Relaxed point defects in La2Ba2Se5 (Pnma)

Each is one defect in a periodic cell, named by the atoms that it adds and removes. Nearby atoms may have rearranged, and its site needn't be the most stable one. Unless it was free, the lattice is the bulk crystal's, which may come from another functional.

One La vacancy (Ba24La23Se60, net moment 1 μB), relaxed in r2SCAN:
107
Lattice="0 13.278 0 0 13.278 14.9012 18.7133 0 0" pbc="T T T"
La 16.709 5.504 0.108
La 16.69 10.047 0.189
Ba 11.435 5.557 0.304
Ba 11.446 9.958 0.297
Ba 11.642 1.133 0.386
Se 15.345 1.381 1
Se 4.548 3.376 1.083
Se 4.505 7.737 1.144
Se 4.551 12.102 1.072
Se 0.784 5.508 1.582
Se 0.805 9.952 1.586
Se 1.092 14.38 1.727
Se 8.437 5.545 1.938
Se 8.446 9.96 1.933
Se 8.622 14.393 1.851
Se 16.063 7.713 2.079
Se 15.984 3.327 2.216
Se 16.044 12.112 2.255
Se 12.021 3.362 2.578
Se 12.011 7.761 2.557
Se 12.029 12.156 2.561
Ba 4.47 14.37 3.31
Ba 4.689 5.529 3.433
Ba 4.664 9.956 3.431
La 0.109 3.253 3.64
La 18.679 7.732 3.637
La 0.035 12.196 3.631
La 9.36 12.174 3.738
La 9.353 16.607 3.742
La 9.352 7.755 3.755
Ba 14.018 5.56 4.036
Ba 14.095 9.959 4.005
Ba 14.056 14.363 4.068
Se 2.617 7.727 4.873
Se 2.653 12.144 4.924
Se 2.676 16.606 4.938
Se 6.716 12.18 5.237
Se 6.715 16.6 5.244
Se 6.713 7.75 5.267
Se 17.733 5.476 5.401
Se 17.764 9.959 5.449
Se 17.798 14.386 5.474
Se 10.165 5.538 5.828
Se 10.154 9.966 5.831
Se 10.169 14.389 5.819
Se 13.869 7.762 6.307
Se 13.885 16.619 6.348
Se 13.889 12.137 6.363
Ba 2.073 9.945 7.145
La 7.295 9.972 7.202
Ba 2.107 14.366 7.193
La 7.287 14.388 7.178
Ba 2.071 18.809 7.153
La 7.298 18.809 7.205
Ba 16.662 7.732 7.689
La 11.403 7.751 7.666
La 11.386 12.175 7.655
Ba 16.698 12.178 7.723
La 11.39 16.601 7.657
Ba 16.689 16.572 7.722
Se 4.844 9.972 8.602
Se 4.872 14.385 8.63
Se 4.843 18.802 8.598
Se 8.564 12.178 9.052
Se 8.566 16.603 9.051
Se 8.565 21.029 9.063
Se 0.936 21.019 9.34
Se 0.92 12.201 9.398
Se 0.919 16.553 9.391
Se 12.015 9.954 9.603
Se 12.022 14.389 9.613
Se 12.021 18.821 9.603
Se 16.066 9.93 9.937
Se 16.068 18.822 9.946
Se 15.989 14.38 10.066
Ba 4.663 12.17 10.923
Ba 4.666 16.601 10.919
Ba 4.692 21.025 10.892
La 9.389 9.976 11.136
La 9.383 14.391 11.133
La 9.391 18.808 11.135
Ba 14.021 12.05 11.211
Ba 14.025 16.711 11.231
La 0.047 18.796 11.179
La 0.034 23.243 11.191
La 18.647 14.378 11.346
Ba 14.085 21.027 11.485
Se 6.742 14.39 12.342
Se 6.757 18.804 12.342
Se 6.755 23.253 12.344
Se 2.648 14.378 12.705
Se 2.687 18.831 12.697
Se 2.68 23.206 12.698
Se 10.422 12.219 12.938
Se 10.419 16.568 12.939
Se 10.322 21.031 12.939
Se 17.973 12.052 13.21
Se 17.978 16.718 13.205
Se 17.88 21.023 13.253
Se 14.172 18.659 13.702
Se 14.184 23.402 13.696
La 2.024 16.579 14.64
Ba 7.325 16.593 14.594
La 2.054 21.019 14.629
Ba 7.262 21.031 14.599
La 2.019 25.456 14.645
Ba 7.332 25.467 14.593
